Relaxed structures: P-3m1 SrMg2Sb2(0001) on R3m Sb2TeSe2(0001)

3 cells of SrMg2Sb2(0001) on 4 of Sb2TeSe2(0001), with [01-10] along [1-210]; the film is strained by +0.8% and +0.8% in the plane and −0.4% along its normal. The learned potential PET-MAD placed the film on the substrate, for up to three pairs of terminations. DFT then relaxed up to 6 Å on each side of the interface, with the rest of the substrate held and the rest of the film rigid, and the same atoms of each slab alone.

The interface (18 Mg, 42 Sb, 24 Se, 9 Sr and 12 Te atoms), relaxed in r2SCAN+rVV10:
105
Lattice="8.227 0 0 -4.1135 7.1247 0 0 0 64" pbc="T T F"
Se 0.005 2.375 6.692
Se 4.119 2.375 6.692
Se -2.052 5.937 6.692
Se 2.062 5.937 6.692
Sb 0.002 -0.001 8.188
Sb 4.116 -0.001 8.188
Sb -2.054 3.562 8.188
Sb 2.059 3.562 8.188
Se 2.062 1.19 10.018
Se 6.176 1.19 10.018
Se 0.006 4.752 10.018
Se 4.119 4.752 10.018
Sb 0 2.375 11.867
Sb 4.113 2.375 11.867
Sb -2.057 5.937 11.867
Sb 2.057 5.937 11.867
Te 0 0 13.636
Te 4.114 0 13.636
Te -2.057 3.562 13.636
Te 2.057 3.562 13.636
Se 2.057 1.188 16.625
Se 6.17 1.188 16.625
Se 0 4.75 16.625
Se 4.114 4.75 16.625
Sb 0 2.375 18.131
Sb 4.113 2.375 18.131
Sb -2.057 5.937 18.131
Sb 2.057 5.937 18.131
Se 0 0 19.938
Se 4.114 0 19.938
Se -2.057 3.562 19.938
Se 2.057 3.562 19.938
Sb 2.057 1.188 21.786
Sb 6.17 1.188 21.786
Sb 0 4.75 21.786
Sb 4.114 4.75 21.786
Te 0 2.375 23.555
Te 4.113 2.375 23.555
Te -2.057 5.937 23.555
Te 2.057 5.937 23.555
Se 0 0 26.544
Se 4.114 0 26.544
Se -2.057 3.562 26.544
Se 2.057 3.562 26.544
Sb 2.057 1.188 28.05
Sb 6.17 1.188 28.05
Sb 0 4.75 28.05
Sb 4.114 4.75 28.05
Se 4.133 2.343 29.901
Se 0.016 2.418 29.901
Se -2.102 5.934 29.903
Se 2.053 5.936 29.855
Sb 4.135 0.077 31.704
Sb 1.968 3.555 31.7
Sb -4.06 7.063 31.696
Sb 6.16 3.564 31.776
Te 2.039 1.19 33.498
Te 6.137 1.186 33.541
Te 0.004 4.747 33.542
Te 4.101 4.784 33.543
Mg 4.818 1.215 36.35
Mg -3.422 5.953 36.348
Mg 0.682 3.599 36.35
Sb -0.653 1.214 37.075
Sb 3.422 3.57 37.07
Sb -0.688 5.987 37.079
Sr 2.064 1.215 39.143
Sr -2.05 3.59 39.115
Sr 2.065 5.965 39.119
Sb 4.807 1.215 41.125
Sb 0.693 3.591 41.125
Sb -3.42 5.965 41.125
Mg -0.678 1.215 42.014
Mg 3.435 3.59 42.014
Mg -0.679 5.965 42.014
Mg 4.805 1.213 44.022
Mg 0.691 3.588 44.022
Mg -3.422 5.963 44.022
Sb -0.679 1.215 44.912
Sb 3.434 3.59 44.912
Sb -0.679 5.965 44.912
Sr 2.064 1.215 46.914
Sr -2.05 3.59 46.914
Sr 2.064 5.964 46.914
Sb 4.807 1.215 48.915
Sb 0.693 3.591 48.915
Sb -3.42 5.965 48.915
Mg -0.678 1.215 49.804
Mg 3.435 3.59 49.804
Mg -0.679 5.965 49.804
Mg 4.805 1.213 51.812
Mg 0.691 3.588 51.812
Mg -3.422 5.963 51.812
Sb -0.679 1.215 52.702
Sb 3.434 3.59 52.702
Sb -0.679 5.965 52.702
Sr 2.064 1.216 54.679
Sr -2.049 3.591 54.679
Sr 2.064 5.966 54.679
Sb 4.801 1.215 56.773
Sb 0.688 3.59 56.773
Sb -3.426 5.965 56.773
Mg -0.685 1.217 57.309
Mg 3.429 3.591 57.309
Mg -0.685 5.966 57.309

The strained slab of P-3m1 SrMg2Sb2(0001) alone (18 Mg, 18 Sb and 9 Sr atoms), relaxed in r2SCAN+rVV10:
45
Lattice="8.227 0 0 -4.1135 7.1247 0 0 0 34.56" pbc="T T F"
Mg 4.801 1.221 6.885
Mg 0.688 3.596 6.885
Mg -3.426 5.97 6.885
Sb -0.681 1.218 7.419
Sb 3.432 3.593 7.419
Sb -0.681 5.968 7.419
Sr 2.062 1.216 9.513
Sr -2.052 3.591 9.513
Sr 2.062 5.966 9.513
Sb 4.803 1.219 11.491
Sb 0.69 3.594 11.491
Sb -3.424 5.969 11.491
Mg -0.682 1.218 12.38
Mg 3.431 3.593 12.38
Mg -0.682 5.968 12.38
Mg 4.801 1.217 14.388
Mg 0.688 3.592 14.388
Mg -3.426 5.967 14.388
Sb -0.683 1.218 15.278
Sb 3.431 3.593 15.278
Sb -0.683 5.968 15.278
Sr 2.06 1.218 17.281
Sr -2.053 3.593 17.281
Sr 2.06 5.968 17.281
Sb 4.803 1.219 19.281
Sb 0.69 3.594 19.281
Sb -3.424 5.969 19.281
Mg -0.682 1.218 20.17
Mg 3.431 3.593 20.17
Mg -0.682 5.968 20.17
Mg 4.801 1.217 22.178
Mg 0.688 3.592 22.178
Mg -3.426 5.967 22.178
Sb -0.683 1.218 23.068
Sb 3.431 3.593 23.068
Sb -0.683 5.968 23.068
Sr 2.061 1.22 25.046
Sr -2.053 3.595 25.046
Sr 2.061 5.97 25.046
Sb 4.798 1.219 27.14
Sb 0.684 3.594 27.14
Sb -3.429 5.969 27.14
Mg -0.688 1.22 27.675
Mg 3.425 3.595 27.675
Mg -0.688 5.97 27.675
